Relaxed structures from a DFT study of these cases:
- bis(ethylcyclopentadienyl)ruthenium adsorbed on a full inhibitor layer of trimethoxy(propyl)silane (bound by Si(nPr)(OMe)3 + H* → SiC5H13O2* + CH4O; 2.8 per nm²), less one molecule per cell, on amorphous SiO2 with 4.1 OH per nm²
- bis(ethylcyclopentadienyl)ruthenium adsorbed on a full inhibitor layer of trimethoxy(propyl)silane (bound by Si(nPr)(OMe)3 + H* → SiC5H13O2* + CH4O; 2.8 per nm²) on amorphous SiO2 with 4.1 OH per nm²
- the reaction O-H* + Ru(EtCp)2 → O-Ru(EtCp)* + EtCpH (Ru(EtCp)2 = bis(ethylcyclopentadienyl)ruthenium) at a full inhibitor layer of trimethoxy(propyl)silane (bound by Si(nPr)(OMe)3 + H* → SiC5H13O2* + CH4O; 2.8 per nm²), less one molecule per cell, on amorphous SiO2 with 4.1 OH per nm²
- the reaction O-[C5H13O2Si]* + Ru(EtCp)2 → O-Ru(EtCp)* + [C5H13O2Si]EtCp (Ru(EtCp)2 = bis(ethylcyclopentadienyl)ruthenium) at a full inhibitor layer of trimethoxy(propyl)silane (bound by Si(nPr)(OMe)3 + H* → SiC5H13O2* + CH4O; 2.8 per nm²), less one molecule per cell, on amorphous SiO2 with 4.1 OH per nm²
- the reaction O-H* + Ru(EtCp)2 → O-Ru(EtCp)* + EtCpH (Ru(EtCp)2 = bis(ethylcyclopentadienyl)ruthenium) at a full inhibitor layer of trimethoxy(propyl)silane (bound by Si(nPr)(OMe)3 + H* → SiC5H13O2* + CH4O; 2.8 per nm²) on amorphous SiO2 with 4.1 OH per nm²
- the reaction O-[C5H13O2Si]* + Ru(EtCp)2 → O-Ru(EtCp)* + [C5H13O2Si]EtCp (Ru(EtCp)2 = bis(ethylcyclopentadienyl)ruthenium) at a full inhibitor layer of trimethoxy(propyl)silane (bound by Si(nPr)(OMe)3 + H* → SiC5H13O2* + CH4O; 2.8 per nm²) on amorphous SiO2 with 4.1 OH per nm²

They can include metastable forms and reference structures, such as a clean host or a free molecule. Learned potentials proposed many of the starting structures, and made any amorphous part.

A slab (C20H60O68Si33), relaxed in r2SCAN+rVV10 with the first 34 atoms held:
181
Lattice="12.0481 0 0 -0.1842 12.0409 0 0 0 30" pbc="T T F"
H 6.495 8.504 6
H 1.397 2.37 6.221
H 5.891 4.253 6.189
H 11.44 11.547 6.235
O 0.269 11.591 6.618
O 0.771 2.226 6.933
O 8.161 3.645 7.092
H 10.633 4.226 7.212
Si 6.606 3.958 7.436
Si 6.571 8.685 7.449
Si 0.771 0.764 7.654
O 7.192 10.182 7.744
H 2.94 4.14 7.884
Si 9.444 3.98 8.027
O 5.941 2.668 8.148
O 7.549 7.546 8.092
O 5.076 8.57 8.086
O 2.237 0.405 8.21
O 6.488 5.182 8.481
O 9.145 0.083 8.704
O 11.695 0.874 8.784
O 9.067 5.368 8.81
O 3.884 10.753 8.875
O 9.703 2.679 8.951
Si 7.654 6.183 8.968
Si 7.948 10.878 9.001
Si 3.326 0.06 9.346
Si 10.2 1.178 9.301
Si 4.285 9.267 9.312
O 8.806 9.659 9.647
O 2.968 8.441 9.835
O 6.863 11.426 10.101
O 5.329 9.28 10.562
O 2.308 11.819 10.685
Si 3.021 4.303 9.33
O 3.027 5.896 9.474
O 4.472 1.162 9.664
Si 5.364 2.513 9.661
O 4.385 3.743 9.993
O 1.805 3.602 10.144
O 7.315 6.462 10.52
Si 2.848 7.026 10.585
O 6.557 2.628 10.767
O 10.343 1.088 10.903
Si 9.198 9.481 11.217
O 1.404 6.777 11.289
O 10.668 10.05 11.489
O 11.752 3.265 11.556
O 4.126 7.045 11.601
Si 1.323 3.323 11.667
O 9.026 7.966 11.725
Si 7.107 11.478 11.717
O 9.064 3.169 11.816
Si 10.485 2.339 11.921
Si 4.983 8.403 11.922
Si 7.602 2.433 11.986
Si 7.684 7.083 11.963
Si 1.991 0.303 12.122
O 7.946 0.863 12.052
O 8.164 10.345 12.101
O 1.987 1.935 12.211
O 0.299 11.858 12.343
O 6.418 7.961 12.517
O 1.747 4.575 12.638
Si 1.188 6.112 12.763
Si 11.39 10.652 12.804
O 5.882 11.297 12.764
O 4.013 9.272 12.88
O 8.004 5.948 13.04
O 2.728 11.622 13.238
O 0.216 9.398 13.335
O 10.73 1.849 13.424
O 11.748 6.047 13.407
O 7.062 2.826 13.457
H 9.336 3.874 13.641
O 1.935 7.215 13.712
Si 3.339 10.295 13.94
O 10.332 11.309 13.855
Si 1.114 8.501 14.341
Si 5.896 11.372 14.41
Si 10.248 0.749 14.51
O 9.238 4.2 14.544
H 5.261 4.832 14.545
Si 8.558 5.675 14.548
H 4.403 3.278 14.646
O 8.705 1.115 14.846
Si 7.325 1.977 14.844
O 6.145 0.862 14.869
O 9.733 6.755 14.909
O 2.264 9.506 14.863
O 4.481 10.801 14.947
H 3.531 4.785 14.976
Si 11.316 6.455 14.951
H 4.337 7.64 14.95
C 4.491 4.277 15.086
O 7.04 10.467 15.093
H 1.488 2.211 15.167
H 9.82 9.271 15.317
O 0.078 7.822 15.377
H 2.552 0.834 15.563
O 7.396 5.747 15.647
O 11.102 0.906 15.848
H 6.985 6.636 15.767
O 6.146 8.04 15.865
C 2.094 1.748 15.954
O 11.725 5.298 15.987
C 4.766 7.688 15.952
O 7.122 2.887 16.139
H 2.887 2.44 16.238
H 4.699 6.702 16.41
Si 6.899 9.416 16.353
C 9.604 9.495 16.359
O 4.798 4.219 16.473
H 4.204 8.41 16.547
H 9.574 10.577 16.49
O 0.26 10.984 16.748
H 9.784 2.953 16.798
O 8.374 8.898 16.75
H 2.196 6.731 17.017
H 10.395 9.081 16.982
Si 0.02 0.49 17.094
O 1.31 1.484 17.109
H 4.846 1.127 17.232
Si 5.95 3.322 17.208
H 9.08 4.476 17.36
H 1.906 4.164 17.481
H 0.792 9.137 17.454
H 2.096 10.346 17.48
Si 11.828 5.22 17.637
C 1.026 10.185 17.643
H 5.023 10.467 17.569
C 9.668 3.606 17.661
C 6.037 10.138 17.823
H 3.466 5.871 17.853
H 9.223 6.917 17.888
H 9.201 0.409 17.999
C 5.222 1.814 17.999
C 2.435 6.212 17.956
H 6.967 6.185 17.992
C 1.537 4.978 18.115
H 6.575 11.047 18.123
O 10.948 3.969 18.178
O 11.259 6.64 18.223
H 9.116 3.089 18.447
O 6.592 4.188 18.42
H 6.029 1.277 18.517
H 3.305 2.688 18.473
C 11.221 0.683 18.724
C 6.451 5.561 18.724
C 9.938 6.845 18.711
H 5.484 8.232 18.683
H 0.792 10.407 18.689
H 9.709 11.011 18.72
C 9.825 0.057 18.831
H 5.396 5.85 18.758
H 3.14 0.227 18.945
H 11.169 1.759 18.917
C 4.107 2.16 18.994
H 2.962 8.071 18.951
C 6 9.146 18.996
H 1.591 4.599 19.141
C 2.337 7.19 19.12
H 7.022 8.843 19.245
H 1.31 7.525 19.27
H 9.923 7.789 19.257
H 9.639 6.038 19.386
H 11.87 0.278 19.511
C 3.525 0.935 19.684
H 4.496 2.856 19.745
H 6.888 5.735 19.709
H 2.675 6.718 20.046
H 4.28 9.992 20.007
C 9.135 0.383 20.149
C 5.31 9.708 20.231
H 7.962 11.962 20.209
H 4.283 0.422 20.279
H 2.699 1.206 20.346
H 9.008 1.462 20.269
H 5.824 10.602 20.593
H 9.724 0.025 20.996
H 5.29 8.979 21.043

A slab (C29H66O66RuSi32), relaxed in r2SCAN+rVV10 with the first 34 atoms held:
194
Lattice="12.0481 0 0 -0.1842 12.0409 0 0 0 30" pbc="T T F"
H 6.495 8.504 6
H 1.397 2.37 6.221
H 5.891 4.253 6.189
H 11.44 11.547 6.236
O 0.269 11.591 6.618
O 0.771 2.226 6.933
O 8.161 3.645 7.092
H 10.633 4.226 7.212
Si 6.606 3.958 7.436
Si 6.571 8.685 7.449
Si 0.771 0.764 7.654
O 7.192 10.182 7.744
H 2.94 4.14 7.884
Si 9.444 3.98 8.027
O 5.941 2.668 8.148
O 7.549 7.546 8.092
O 5.076 8.57 8.086
O 2.237 0.405 8.21
O 6.488 5.182 8.481
O 9.145 0.083 8.704
O 11.695 0.874 8.784
O 9.067 5.368 8.81
O 3.884 10.753 8.875
O 9.703 2.679 8.951
Si 7.654 6.183 8.968
Si 7.948 10.878 9.001
Si 3.326 0.06 9.346
Si 10.2 1.178 9.301
Si 4.285 9.267 9.312
O 8.806 9.659 9.647
O 2.968 8.441 9.835
O 6.863 11.426 10.101
O 5.329 9.28 10.562
O 2.308 11.819 10.685
Si 3.019 4.307 9.331
O 3.022 5.9 9.488
O 4.473 1.162 9.663
Si 5.364 2.514 9.662
O 4.383 3.743 9.991
O 1.799 3.612 10.141
O 7.308 6.463 10.521
Si 2.841 7.032 10.597
O 6.559 2.633 10.764
O 10.344 1.085 10.9
Si 9.201 9.473 11.215
O 1.4 6.789 11.312
O 11.743 3.271 11.547
O 10.676 10.024 11.485
O 4.116 7.059 11.615
Si 1.313 3.33 11.662
O 9.017 7.958 11.726
Si 7.116 11.475 11.721
O 9.069 3.163 11.824
Si 10.49 2.33 11.922
Si 4.973 8.419 11.925
O 7.958 0.861 12.024
Si 7.603 2.426 11.984
Si 7.665 7.091 11.964
Si 1.98 0.313 12.112
O 8.178 10.344 12.101
O 1.98 1.942 12.197
O 0.286 11.867 12.3
O 6.408 7.978 12.521
O 1.728 4.576 12.644
Si 1.182 6.112 12.784
Si 11.415 10.643 12.783
O 5.919 11.296 12.802
O 4.008 9.306 12.868
O 7.953 5.961 13.059
O 2.697 11.636 13.245
O 0.282 9.405 13.287
O 10.761 1.829 13.417
O 11.744 6.059 13.437
O 7.062 2.796 13.457
H 9.36 3.89 13.564
O 1.939 7.198 13.744
Si 3.333 10.319 13.938
O 10.378 11.285 13.861
Si 1.133 8.511 14.333
Si 10.276 0.73 14.506
O 9.345 4.239 14.465
Si 8.598 5.674 14.521
Si 5.916 11.344 14.452
H 4.722 7.56 14.726
O 8.723 1.061 14.799
Si 7.36 1.957 14.85
O 6.209 0.819 14.949
O 9.701 6.824 14.876
O 2.292 9.491 14.865
O 4.463 10.837 14.946
H 1.142 2.703 14.974
Si 11.286 6.519 14.958
H 2.35 1.394 15.129
O 6.983 10.352 15.144
H 9.623 9.416 15.328
O 0.055 7.886 15.361
C 1.891 2.25 15.634
O 7.493 5.583 15.693
H 2.672 2.983 15.84
C 4.923 7.568 15.798
O 11.095 0.896 15.863
H 7.081 6.442 15.959
O 6.297 7.882 16.037
O 7.201 2.895 16.129
H 7.281 3.863 16.05
O 11.632 5.416 16.074
H 4.726 6.572 16.197
H 4.258 8.283 16.285
C 9.56 9.643 16.389
Si 6.887 9.368 16.466
H 9.547 10.726 16.526
H 2.324 5.432 16.625
O 0.635 11.239 16.621
O 1.304 1.868 16.87
H 10.434 9.235 16.893
Si 0.203 0.675 16.991
H 4.96 0.974 16.964
O 8.394 9.054 16.964
H 2.555 10.684 17.164
H 4.856 10.352 17.307
H 4.759 3.598 17.445
H 1.263 9.515 17.542
C 1.526 10.576 17.513
Si 0.127 5.517 17.623
C 1.98 5.406 17.667
C 5.797 10.067 17.789
C 4.6 1.416 17.88
H 9.676 7.033 17.924
H 8.376 4.224 17.997
H 2.221 4.395 18.019
H 2.628 7.436 18.041
H 8.403 1.621 18.141
C 4.488 2.814 18.136
H 6.215 11.011 18.163
O 11.737 6.942 18.297
O 11.42 4.287 18.392
H 3.833 6.216 18.397
H 6.097 5.106 18.511
C 2.764 6.443 18.484
H 1.463 10.981 18.529
H 7.306 6.396 18.646
H 5.294 8.105 18.577
C 11.62 0.721 18.726
C 10.406 7.233 18.714
H 10.98 1.602 18.829
H 9.719 11.452 18.756
H 11.236 10.609 18.939
C 4.143 0.723 19.041
C 8.074 4.406 19.029
H 10.352 8.292 18.967
C 5.509 9.108 18.96
C 8.009 1.801 19.131
C 6.966 5.45 19.075
C 10.701 11.517 19.234
H 3.922 11.692 19.161
H 0.446 0.919 19.362
C 3.968 2.979 19.457
H 8.964 4.805 19.528
H 7.595 8.8 19.494
H 4.596 9.43 19.473
Ru 5.873 1.951 19.572
H 10.141 6.646 19.597
C 7.741 3.098 19.673
C 11.712 4.034 19.76
H 0.61 3.491 19.858
C 3.746 1.683 20.025
H 3.788 3.92 19.955
C 2.398 6.511 19.962
C 6.641 9.025 19.977
H 7.579 11.792 19.996
C 7.656 0.818 20.106
H 6.637 5.646 20.099
H 1.384 6.888 20.097
H 10.91 3.421 20.175
H 11.777 4.961 20.342
H 2.455 5.526 20.434
H 3.08 7.174 20.499
H 6.748 9.972 20.51
H 6.447 8.249 20.719
C 10.533 11.531 20.748
C 7.219 2.902 20.995
H 10.186 0.387 21.071
H 9.971 10.663 21.101
H 11.509 11.524 21.242
H 2.049 1.531 21.293
C 7.171 1.501 21.264
H 2.786 11.275 21.256
C 3.137 1.397 21.363
H 6.922 3.686 21.676
H 4.325 11.851 21.898
C 3.249 12.038 21.886
H 3.487 2.148 22.078
H 6.843 1.042 22.185
H 2.865 11.909 22.899

A slab (C29H66O66RuSi32), relaxed in r2SCAN+rVV10 with the first 34 atoms held:
194
Lattice="12.0481 0 0 -0.1842 12.0409 0 0 0 30" pbc="T T F"
H 6.495 8.504 6
H 1.397 2.37 6.221
H 5.891 4.253 6.189
H 11.44 11.547 6.236
O 0.269 11.591 6.618
O 0.771 2.226 6.933
O 8.161 3.645 7.092
H 10.633 4.226 7.212
Si 6.606 3.958 7.436
Si 6.571 8.685 7.449
Si 0.771 0.764 7.654
O 7.192 10.182 7.744
H 2.94 4.14 7.884
Si 9.444 3.98 8.027
O 5.941 2.668 8.148
O 7.549 7.546 8.092
O 5.076 8.57 8.086
O 2.237 0.405 8.21
O 6.488 5.182 8.481
O 9.145 0.083 8.704
O 11.695 0.874 8.784
O 9.067 5.368 8.81
O 3.884 10.753 8.875
O 9.703 2.679 8.951
Si 7.654 6.183 8.968
Si 7.948 10.878 9.001
Si 3.326 0.06 9.346
Si 10.2 1.178 9.301
Si 4.285 9.267 9.312
O 8.806 9.659 9.647
O 2.968 8.441 9.835
O 6.863 11.426 10.101
O 5.329 9.28 10.562
O 2.308 11.819 10.685
Si 3.023 4.306 9.329
O 3.039 5.898 9.486
O 4.476 1.158 9.663
Si 5.367 2.51 9.664
O 4.381 3.735 9.995
O 1.792 3.62 10.132
O 7.291 6.473 10.513
Si 2.849 7.031 10.592
O 6.553 2.619 10.782
O 10.339 1.077 10.9
Si 9.194 9.466 11.217
O 1.402 6.797 11.292
O 11.737 3.26 11.546
O 10.663 10.029 11.492
O 4.114 7.061 11.62
Si 1.307 3.332 11.651
O 9.008 7.95 11.727
Si 7.109 11.461 11.723
O 9.063 3.146 11.837
Si 10.49 2.315 11.928
Si 4.963 8.427 11.928
O 7.963 0.841 12.036
Si 7.599 2.403 11.999
Si 7.644 7.096 11.958
Si 1.978 0.319 12.109
O 8.168 10.33 12.106
O 1.985 1.949 12.186
O 0.277 11.885 12.282
O 6.399 7.991 12.524
O 1.711 4.583 12.63
Si 1.168 6.12 12.757
Si 11.426 10.649 12.773
O 5.914 11.287 12.809
O 3.987 9.31 12.863
O 7.901 5.944 13.037
O 0.326 9.421 13.233
O 2.682 11.644 13.255
O 10.77 1.814 13.422
O 11.712 6.099 13.365
O 7.073 2.753 13.485
H 9.325 3.902 13.489
O 1.924 7.187 13.74
Si 3.318 10.322 13.941
O 10.419 11.272 13.896
Si 1.126 8.512 14.307
O 9.346 4.243 14.394
Si 10.319 0.722 14.532
Si 8.575 5.664 14.484
Si 5.919 11.305 14.461
H 0.909 2.908 14.725
H 4.635 7.356 14.749
O 8.767 1.044 14.844
O 9.662 6.83 14.814
Si 7.382 1.912 14.875
Si 11.25 6.549 14.886
O 2.28 9.485 14.868
O 4.457 10.819 14.947
O 6.246 0.767 14.99
H 2.407 1.967 14.983
O 6.977 10.286 15.132
O -0.001 7.922 15.301
C 1.74 2.721 15.412
H 9.659 9.428 15.419
H 2.296 3.652 15.537
O 7.495 5.53 15.676
C 4.862 7.472 15.809
O 11.166 0.907 15.877
H 7.051 6.372 15.943
H 7.3 3.826 16.042
O 11.658 5.416 15.955
O 6.242 7.81 15.974
O 7.222 2.859 16.153
H 4.21 8.235 16.236
H 4.678 6.524 16.319
Si 6.852 9.273 16.433
H 9.802 3.496 16.516
C 9.539 9.561 16.492
O 1.047 11.654 16.567
O 1.254 2.318 16.685
H 9.524 10.632 16.719
Si 0.373 0.969 16.922
O 8.345 8.931 16.948
H 2.028 7.151 16.979
H 10.379 9.092 17.001
H 2.486 10.301 17.074
H 2.991 11.996 17.243
H 4.806 10.209 17.325
C 2.16 11.294 17.378
C 9.769 3.504 17.604
Si 11.588 5.44 17.597
C 5.782 9.986 17.765
H 6.786 11.925 17.754
O 10.566 6.689 17.888
H 9.658 2.477 17.954
H 4.062 2.915 17.99
H 6.222 4.14 17.963
H 8.912 4.083 17.954
C 1.776 7.109 18.045
O 10.987 4.033 18.142
H 1.876 4.93 18.058
H 1.013 7.882 18.19
C 1.191 5.727 18.368
H 7.789 6.306 18.356
H 1.89 11.263 18.439
H 5.609 9.192 18.503
C 6.337 11.233 18.477
C 11.941 0.974 18.706
H 3.828 6.755 18.675
H 3.36 8.458 18.675
H 9.897 11.928 18.657
C 6.146 4.839 18.783
H 11.299 10.898 18.82
C 3.005 7.445 18.876
H 5.507 11.785 18.931
H 11.488 1.935 18.96
C 4.203 2.585 19.022
C 6.986 5.977 19
H 5.186 2.113 19.085
H 9.587 8.034 19.064
H 8.18 10.299 19.145
H 3.441 1.832 19.23
C 10.279 7.198 19.183
C 10.87 11.851 19.155
H 0.836 0.955 19.268
H 1.079 5.617 19.455
C 7.348 10.875 19.557
H 11.189 7.558 19.677
H 3.141 4.262 19.848
H 9.801 6.439 19.811
H 8.361 2.011 19.903
C 5.205 4.749 19.862
H 2.783 7.377 19.945
C 4.097 3.749 20
H 7.757 11.765 20.038
C 6.569 6.601 20.218
H 10.081 4.057 20.253
H 6.877 10.266 20.334
C 8.346 2.72 20.719
Ru 7.221 4.573 20.662
C 5.477 5.844 20.749
H 7.007 7.486 20.659
C 10.668 11.818 20.665
C 9.253 3.81 20.901
H 10.383 0.699 21.016
H 4.076 3.378 21.029
H 10.037 10.98 20.969
H 6.009 1.267 21.112
H 11.627 11.72 21.18
H 4.937 6.06 21.661
C 7.398 2.724 21.794
C 6.356 1.687 22.061
C 8.864 4.504 22.089
H 7.76 0.089 22.5
H 5.487 2.153 22.536
H 9.344 5.382 22.497
C 7.726 3.836 22.638
C 6.892 0.567 22.957
H 5.948 11.844 23.128
H 7.191 4.12 23.533
H 7.204 0.963 23.925

A slab (C29H66O66RuSi32), relaxed in r2SCAN+rVV10 with the first 34 atoms held:
194
Lattice="12.0481 0 0 -0.1842 12.0409 0 0 0 30" pbc="T T F"
H 6.495 8.504 6
H 1.397 2.37 6.221
H 5.891 4.253 6.189
H 11.44 11.547 6.236
O 0.269 11.591 6.618
O 0.771 2.226 6.933
O 8.161 3.645 7.092
H 10.633 4.226 7.212
Si 6.606 3.958 7.436
Si 6.571 8.685 7.449
Si 0.771 0.764 7.654
O 7.192 10.182 7.744
H 2.94 4.14 7.884
Si 9.444 3.98 8.027
O 5.941 2.668 8.148
O 7.549 7.546 8.092
O 5.076 8.57 8.086
O 2.237 0.405 8.21
O 6.488 5.182 8.481
O 9.145 0.083 8.704
O 11.695 0.874 8.784
O 9.067 5.368 8.81
O 3.884 10.753 8.875
O 9.703 2.679 8.951
Si 7.654 6.183 8.968
Si 7.948 10.878 9.001
Si 3.326 0.06 9.346
Si 10.2 1.178 9.301
Si 4.285 9.267 9.312
O 8.806 9.659 9.647
O 2.968 8.441 9.835
O 6.863 11.426 10.101
O 5.329 9.28 10.562
O 2.308 11.819 10.685
Si 3.019 4.304 9.329
O 3.023 5.897 9.486
O 4.474 1.161 9.663
Si 5.364 2.513 9.661
O 4.381 3.74 9.992
O 1.795 3.606 10.133
O 7.299 6.471 10.515
Si 2.846 7.03 10.593
O 6.559 2.629 10.764
O 10.343 1.079 10.901
Si 9.203 9.472 11.216
O 1.403 6.796 11.304
O 10.676 10.027 11.495
O 11.745 3.263 11.555
O 4.12 7.055 11.611
Si 1.316 3.327 11.656
O 9.014 7.957 11.724
Si 7.112 11.466 11.721
O 9.068 3.153 11.825
Si 10.492 2.321 11.926
Si 4.967 8.421 11.927
O 7.95 0.853 12.035
Si 7.6 2.418 11.985
Si 7.655 7.098 11.957
Si 1.986 0.309 12.118
O 8.18 10.342 12.102
O 1.985 1.941 12.193
O 0.291 11.866 12.311
O 6.405 7.989 12.521
O 1.736 4.579 12.627
Si 1.188 6.115 12.772
Si 11.418 10.642 12.794
O 5.917 11.274 12.801
O 3.989 9.296 12.868
O 7.927 5.956 13.042
O 0.286 9.405 13.291
O 2.707 11.638 13.253
O 10.76 1.819 13.421
O 11.746 6.066 13.409
O 7.062 2.793 13.459
H 9.324 3.896 13.495
O 1.944 7.195 13.74
Si 3.329 10.313 13.945
O 10.387 11.281 13.885
Si 1.134 8.503 14.335
O 9.342 4.233 14.402
Si 10.279 0.728 14.521
Si 8.594 5.667 14.491
Si 5.92 11.324 14.451
H 0.818 3.006 14.727
H 4.862 7.173 14.734
O 8.727 1.068 14.817
Si 7.347 1.944 14.848
O 9.695 6.816 14.836
O 6.201 0.807 14.932
Si 11.28 6.514 14.931
O 2.284 9.492 14.879
H 2.323 2.096 15.048
O 4.476 10.799 14.95
O 7 10.354 15.153
C 1.625 2.84 15.446
O 0.049 7.874 15.352
H 9.615 9.324 15.38
H 2.158 3.782 15.589
O 7.508 5.554 15.679
C 4.983 7.471 15.777
O 11.098 0.9 15.882
H 7.26 3.853 16.025
O 11.65 5.373 16.002
H 7.115 6.413 15.97
O 6.337 7.874 16
H 4.281 8.274 16.004
O 7.165 2.886 16.128
H 4.766 6.618 16.422
C 9.578 9.57 16.44
Si 6.88 9.362 16.47
O 1.091 11.799 16.521
H 9.722 3.471 16.564
H 9.662 10.653 16.557
O 1.097 2.434 16.702
H 2.238 6.374 16.743
Si 0.306 1.025 16.916
H 10.411 9.085 16.945
H 2.818 10.769 16.886
O 8.372 9.1 17.035
H 3.104 0.463 17.239
H 5.282 12.029 17.233
C 2.277 11.619 17.291
H 7.789 11.974 17.393
C 9.645 3.546 17.648
Si 11.585 5.391 17.648
H 4.755 9.659 17.648
C 2.212 6.445 17.837
H 2.617 8.579 17.844
C 5.779 10.008 17.819
H 8.805 4.184 17.925
O 10.681 6.729 17.933
H 0.901 8.182 17.89
H 3.956 3.286 17.989
H 6.273 4.265 17.991
H 9.466 2.548 18.052
C 5.77 11.522 18.069
O 10.863 4.046 18.202
H 1.604 4.393 18.231
H 3.223 6.198 18.18
C 1.886 7.876 18.248
C 7.338 0.082 18.273
H 7.91 6.395 18.305
H 2.041 11.414 18.341
H 7.271 1.16 18.435
C 1.226 5.409 18.391
H 9.997 11.638 18.53
C 11.861 0.941 18.695
H 6.119 9.479 18.72
C 6.208 5.008 18.773
H 11.516 10.823 18.808
C 7.083 6.126 18.946
H 5.151 11.733 18.948
H 11.284 1.831 18.957
H 5.035 2.35 19.023
C 4.096 2.91 19.006
H 9.745 8.131 19.077
H 7.663 11.67 19.129
C 10.931 11.705 19.095
H 3.279 2.216 19.214
C 10.386 7.259 19.219
H 0.739 1.026 19.279
H 1.901 7.977 19.337
H 1.129 5.526 19.478
H 11.301 7.571 19.733
C 5.242 5.011 19.832
H 9.849 6.53 19.834
C 4.111 4.046 20.021
H 3.167 4.595 19.958
H 8.339 2.167 20.11
C 6.662 6.832 20.115
H 10.093 4.185 20.399
H 7.123 7.721 20.521
C 10.62 11.651 20.586
Ru 7.24 4.809 20.688
C 5.531 6.146 20.66
H 10.073 10.742 20.849
H 10.199 0.469 20.888
C 8.313 2.924 20.88
H 4.149 3.639 21.036
C 9.243 3.996 21.038
H 5.81 1.696 21.223
H 11.538 11.673 21.178
H 4.984 6.429 21.548
C 7.329 3.01 21.918
C 6.237 2.024 22.176
C 8.837 4.76 22.174
H 7.521 0.288 22.398
H 9.327 5.644 22.555
H 5.43 2.512 22.73
C 7.662 4.152 22.716
C 6.74 0.808 22.957
H 5.931 0.101 23.15
H 7.106 4.498 23.576
H 7.165 1.111 23.916

A slab (C15H48O66Si32), relaxed in r2SCAN+rVV10 with the first 34 atoms held:
161
Lattice="12.0481 0 0 -0.1842 12.0409 0 0 0 30" pbc="T T F"
H 6.495 8.504 6
H 1.397 2.37 6.221
H 5.891 4.253 6.189
H 11.44 11.547 6.235
O 0.269 11.591 6.618
O 0.771 2.226 6.933
O 8.161 3.645 7.092
H 10.633 4.226 7.212
Si 6.606 3.958 7.436
Si 6.571 8.685 7.449
Si 0.771 0.764 7.654
O 7.192 10.182 7.744
H 2.94 4.14 7.884
Si 9.444 3.98 8.027
O 5.941 2.668 8.148
O 7.549 7.546 8.092
O 5.076 8.57 8.086
O 2.237 0.405 8.21
O 6.488 5.182 8.481
O 9.145 0.083 8.704
O 11.695 0.874 8.784
O 9.067 5.368 8.81
O 3.884 10.753 8.875
O 9.703 2.679 8.951
Si 7.654 6.183 8.968
Si 7.948 10.878 9.001
Si 3.326 0.06 9.346
Si 10.2 1.178 9.301
Si 4.285 9.267 9.312
O 8.806 9.659 9.647
O 2.968 8.441 9.835
O 6.863 11.426 10.101
O 5.329 9.28 10.562
O 2.308 11.819 10.685
Si 3.016 4.304 9.33
O 3.014 5.896 9.489
O 4.473 1.162 9.663
Si 5.363 2.514 9.661
O 4.38 3.742 9.991
O 1.794 3.601 10.132
O 7.305 6.464 10.519
Si 2.841 7.032 10.595
O 6.558 2.632 10.766
O 10.343 1.084 10.901
Si 9.2 9.472 11.216
O 1.399 6.797 11.311
O 10.676 10.022 11.49
O 11.745 3.269 11.557
O 4.118 7.055 11.61
Si 1.316 3.327 11.656
O 9.013 7.958 11.727
Si 7.112 11.471 11.719
O 9.066 3.159 11.83
Si 10.489 2.327 11.924
Si 4.968 8.419 11.924
O 7.951 0.858 12.033
Si 7.598 2.423 11.988
Si 7.66 7.09 11.964
Si 1.984 0.309 12.117
O 8.179 10.345 12.101
O 1.982 1.94 12.195
O 0.289 11.864 12.306
O 6.404 7.979 12.521
O 1.744 4.579 12.624
Si 1.191 6.113 12.779
Si 11.416 10.64 12.787
O 5.911 11.282 12.792
O 3.99 9.299 12.864
O 7.947 5.954 13.052
O 0.284 9.405 13.293
O 2.703 11.638 13.253
O 10.755 1.822 13.419
O 11.755 6.048 13.433
O 7.058 2.797 13.462
H 9.335 3.871 13.555
O 1.946 7.198 13.743
Si 3.328 10.313 13.944
O 10.378 11.28 13.87
Si 1.135 8.505 14.337
Si 5.915 11.331 14.441
Si 10.269 0.725 14.509
O 9.324 4.215 14.458
Si 8.593 5.661 14.513
H 0.759 3.053 14.731
H 4.796 7.522 14.658
O 8.719 1.067 14.808
O 6.197 0.81 14.929
Si 7.343 1.95 14.852
O 9.707 6.796 14.86
O 2.283 9.495 14.881
O 4.476 10.801 14.947
Si 11.293 6.504 14.955
H 2.25 2.122 15.055
O 6.997 10.35 15.128
H 9.622 9.296 15.347
O 0.052 7.876 15.355
C 1.562 2.877 15.451
H 2.107 3.811 15.594
O 7.487 5.578 15.686
C 4.954 7.523 15.736
O 11.087 0.882 15.872
O 11.68 5.379 16.039
H 7.101 6.445 15.962
O 6.304 7.884 16.035
O 7.164 2.876 16.141
H 7.238 3.844 16.06
H 4.784 6.514 16.114
H 4.242 8.202 16.206
C 9.577 9.56 16.401
Si 6.881 9.376 16.457
H 9.646 10.646 16.499
O 1.115 11.856 16.516
O 1.024 2.48 16.707
H 2.256 6.492 16.745
Si 0.282 1.042 16.913
H 9.684 3.256 16.886
H 10.413 9.095 16.919
H 2.869 10.874 16.881
O 8.374 9.083 16.998
H 3.113 0.572 17.222
H 5.602 0.069 17.26
C 2.308 11.713 17.283
H 7.903 11.967 17.377
H 4.773 9.763 17.641
Si 11.64 5.442 17.687
H 8.909 4.59 17.768
C 2.235 6.554 17.84
C 5.813 10.057 17.814
C 9.596 3.743 17.859
O 10.756 6.803 17.928
H 0.862 8.242 17.894
H 2.562 8.703 17.877
C 5.884 11.566 18.084
H 1.708 4.474 18.208
H 3.258 6.346 18.171
C 7.487 0.043 18.285
O 10.877 4.159 18.327
C 1.853 7.968 18.263
H 2.08 11.51 18.336
C 1.298 5.472 18.395
H 7.483 1.105 18.529
H 10.139 11.403 18.485
H 9.182 3.034 18.577
C 11.799 0.923 18.676
H 6.131 9.506 18.709
H 11.745 10.802 18.811
H 11.086 1.722 18.892
H 9.505 7.981 19.021
H 5.286 11.794 18.972
H 7.811 11.543 19.088
C 11.039 11.6 19.072
C 10.318 7.274 19.192
H 0.628 1.154 19.294
H 1.847 8.056 19.354
H 1.224 5.566 19.485
H 11.132 7.786 19.717
H 9.954 6.454 19.819
C 10.694 11.515 20.554
H 10.152 0.243 20.827
H 10.268 10.542 20.81
H 11.582 11.668 21.173
